Relaxed structures from a DFT study of gaseous ZnHBr; name: bromohydridozinc

They can include metastable forms and fragments. An ion may have rearranged or come apart. Learned potentials proposed many of the starting structures.

The neutral form of ZnHBr (1 Br, 1 H and 1 Zn atoms, singlet), relaxed in ωB97X-D3(BJ):
3
pbc="F F F"
Zn -0.182 0.081 0.13
H -1.349 0.595 0.961
Br 1.531 -0.677 -1.091

The cation of ZnHBr (1 Br, 1 H and 1 Zn atoms, charge +1, doublet), relaxed in ωB97X-D3(BJ):
3
pbc="F F F"
Zn 0.305 0.066 0.042
H 1.768 0.378 0.248
Br -2.073 -0.443 -0.29

The anion of ZnHBr (1 Br, 1 H and 1 Zn atoms, charge -1, doublet), relaxed in ωB97X-D3(BJ):
3
pbc="F F F"
Zn 0.381 0.296 -0.577
H 1.515 0.184 0.596
Br -1.897 -0.479 -0.019
